Relaxed surfaces of PbO2 (Pa-3)

Miller indices refer to the conventional cell with roughly a = 5.4 Å. A slab's termination, or an adsorbate's site, needn't be the most stable one. Unless it was free, the lattice is the bulk crystal's, which may come from another functional.

A (100) slab (16 O and 8 Pb atoms), relaxed in RPBE with the first 10 atoms held:
24
Lattice="5.5073 0 0 0 5.5073 0 0 0 25.4345" pbc="T T F"
Pb 0 0 10.867
Pb 2.754 2.754 10.867
O 4.604 1.85 11.77
O 3.657 4.604 11.77
O 1.85 1.85 12.717
O 0.903 4.604 12.717
Pb 2.754 0 13.621
Pb 0 2.754 13.621
O 4.604 0.903 14.524
O 3.657 3.657 14.524
O 1.424 4.67 6.953
Pb 0.21 2.671 8.012
Pb 2.691 5.185 8.432
O 4.513 0.598 8.968
O 3.706 3.313 8.962
O 1.606 1.193 9.763
O 1.141 3.931 9.854
O 0.838 3.391 15.563
O 2.006 0.589 15.672
Pb 2.729 2.517 16.184
Pb 5.231 5.138 16.464
O 3.827 3.607 17.522
O 1.315 1.866 18.601
O 0.675 0.792 18.711

A (100) slab with N added as an adsorbate (1 N, 16 O and 8 Pb atoms), relaxed in RPBE with the first 17 atoms held:
25
Lattice="5.5073 0 0 0 5.5073 0 0 0 25.4345" pbc="T T F"
O 1.424 4.67 5.703
Pb 0.21 2.671 6.762
Pb 2.691 5.185 7.182
O 4.513 0.598 7.718
O 3.706 3.313 7.712
O 1.606 1.193 8.513
O 1.141 3.931 8.604
Pb 0 0 9.617
Pb 2.754 2.754 9.617
O 4.604 1.85 10.52
O 3.657 4.604 10.52
O 1.85 1.85 11.467
O 0.903 4.604 11.467
Pb 2.754 0 12.371
Pb 0 2.754 12.371
O 4.604 0.903 13.274
O 3.657 3.657 13.274
O 0.836 3.347 14.322
O 2.012 0.536 14.437
Pb 2.742 2.462 14.875
Pb 5.197 5.079 15.271
O 3.793 3.471 16.281
O 1.296 1.902 17.845
O 5.318 0.287 18.038
N 0.519 1.197 18.461
